Relaxed structures: Li(110) on TaC(110) (rock salt structure)

The metal film is strained to fit the substrate, and the learned potential PET-MAD placed it. DFT then relaxed the substrate's upper half and the film's two nearest planes, with the rest of the film rigid.

The strained film alone (44 Li atoms), relaxed in r2SCAN+rVV10:
44
Lattice="3.1496 8.9085 0 -9.4489 4.4543 0 0 0 28.1834" pbc="T T F"
Li -0.709 4.378 15.448
Li -3.049 6.393 15.424
Li -0.395 7.954 15.35
Li -5.324 8.43 15.448
Li -0.993 0.72 15.468
Li -3.292 2.809 15.474
Li -5.648 4.751 15.453
Li -2.676 9.943 15.494
Li 1.872 5.946 15.596
Li -7.887 6.815 15.628
Li -5.021 12.041 15.564
Li -0.873 2.54 17.82
Li -5.728 2.89 17.758
Li -3.178 4.59 17.811
Li -0.569 6.202 17.757
Li -5.473 6.588 17.776
Li 1.99 7.797 17.836
Li -2.873 8.17 17.827
Li -0.291 9.807 17.756
Li -5.142 10.195 17.829
Li -8.047 4.959 17.878
Li -7.738 8.614 17.902
Li -1.019 0.703 20.223
Li -3.309 2.727 20.223
Li -0.732 4.347 20.223
Li -5.6 4.752 20.223
Li 1.845 5.967 20.223
Li -3.023 6.372 20.223
Li -7.89 6.776 20.223
Li -0.446 7.991 20.223
Li -5.314 8.396 20.223
Li -2.736 10.016 20.223
Li -5.027 12.041 20.223
Li -0.875 2.525 22.68
Li -5.743 2.93 22.68
Li -3.166 4.549 22.68
Li -8.034 4.954 22.68
Li -0.589 6.169 22.68
Li -5.457 6.574 22.68
Li 1.988 7.789 22.68
Li -2.88 8.194 22.68
Li -7.747 8.599 22.68
Li -0.303 9.814 22.68
Li -5.17 10.219 22.68

The substrate's slab alone (42 C and 42 Ta atoms), relaxed in r2SCAN+rVV10:
84
Lattice="3.1496 8.9085 0 -9.4489 4.4543 0 0 0 28.1834" pbc="T T F"
C -3.149 2.229 5.5
C 0 2.229 5.5
C -6.299 6.683 5.5
C -3.149 6.683 5.5
C 0 6.683 5.5
C -6.299 11.137 5.5
C -3.149 11.137 5.5
Ta 0 0.002 5.688
Ta -6.299 4.457 5.688
Ta -3.149 4.456 5.688
Ta 0 4.456 5.688
Ta -6.299 8.911 5.688
Ta -3.149 8.911 5.688
Ta 0 8.911 5.688
Ta -4.724 2.229 6.974
Ta -1.574 2.229 6.974
Ta -7.873 6.683 6.974
Ta -4.724 6.683 6.974
Ta -1.574 6.683 6.974
Ta 1.575 6.683 6.974
Ta -4.724 11.138 6.974
C -7.874 4.456 7.067
C -4.724 4.456 7.067
C -1.574 4.456 7.067
C 1.575 4.456 7.067
C -4.724 8.91 7.067
C -1.574 8.91 7.067
C 1.575 8.91 7.067
Ta 0 0 8.652
C -3.15 2.227 8.652
C 0 2.227 8.652
Ta -6.299 4.454 8.652
Ta -3.15 4.454 8.652
Ta 0 4.454 8.652
C -6.299 6.681 8.652
C -3.15 6.681 8.652
C 0 6.681 8.652
Ta -6.299 8.909 8.652
Ta -3.15 8.909 8.652
Ta 0 8.909 8.652
C -6.299 11.136 8.652
C -3.15 11.136 8.652
C -7.874 4.454 10.229
C -4.724 4.454 10.229
C -1.575 4.454 10.229
C 1.575 4.454 10.229
C -4.724 8.908 10.229
C -1.575 8.908 10.229
C 1.575 8.908 10.229
Ta -4.725 2.226 10.257
Ta -1.575 2.226 10.257
Ta -7.874 6.681 10.257
Ta -4.725 6.681 10.257
Ta -1.575 6.681 10.257
Ta 1.575 6.681 10.257
Ta -4.725 11.135 10.257
C -3.15 2.227 11.826
C 0 2.227 11.826
C -6.299 6.681 11.826
C -3.15 6.681 11.826
C 0 6.681 11.826
C -6.299 11.136 11.826
C -3.15 11.136 11.826
Ta 0 0 11.911
Ta -6.299 4.454 11.911
Ta -3.15 4.454 11.911
Ta 0 4.454 11.911
Ta -6.299 8.909 11.911
Ta -3.15 8.909 11.911
Ta 0 8.909 11.911
Ta -4.725 2.227 13.204
Ta -1.575 2.227 13.204
Ta -7.874 6.682 13.204
Ta -4.725 6.682 13.204
Ta -1.575 6.682 13.204
Ta 1.575 6.682 13.204
Ta -4.725 11.136 13.204
C -7.874 4.454 13.392
C -4.725 4.454 13.392
C -1.575 4.454 13.392
C 1.575 4.454 13.392
C -4.725 8.908 13.392
C -1.575 8.908 13.392
C 1.575 8.908 13.392

The strained film alone (44 Li atoms), relaxed in r2SCAN+rVV10:
44
Lattice="3.1496 8.9085 0 -9.4489 4.4543 0 0 0 28.1834" pbc="T T F"
Li -0.91 0.713 15.731
Li -3.2 2.738 15.731
Li -0.623 4.357 15.731
Li -5.491 4.762 15.731
Li 1.954 5.977 15.731
Li -2.914 6.382 15.731
Li -7.782 6.787 15.731
Li -0.337 8.002 15.731
Li -5.205 8.407 15.731
Li -2.628 10.026 15.731
Li -4.918 12.051 15.731
Li -0.76 2.53 18.064
Li -5.628 2.935 18.064
Li -3.051 4.555 18.064
Li -7.918 4.96 18.064
Li -0.474 6.175 18.064
Li -5.341 6.579 18.064
Li 2.103 7.794 18.064
Li -2.764 8.199 18.064
Li -7.632 8.604 18.064
Li -0.187 9.819 18.064
Li -5.055 10.224 18.064
Li -0.903 0.706 20.483
Li -3.193 2.731 20.483
Li -0.616 4.35 20.483
Li -5.484 4.755 20.483
Li 1.961 5.97 20.483
Li -2.907 6.375 20.483
Li -7.774 6.78 20.483
Li -0.33 7.995 20.483
Li -5.197 8.4 20.483
Li -2.621 10.019 20.483
Li -4.911 12.044 20.483
Li -0.759 2.528 22.94
Li -5.627 2.933 22.94
Li -3.05 4.553 22.94
Li -7.918 4.958 22.94
Li -0.473 6.172 22.94
Li -5.341 6.577 22.94
Li 2.104 7.792 22.94
Li -2.764 8.197 22.94
Li -7.631 8.602 22.94
Li -0.187 9.817 22.94
Li -5.054 10.222 22.94
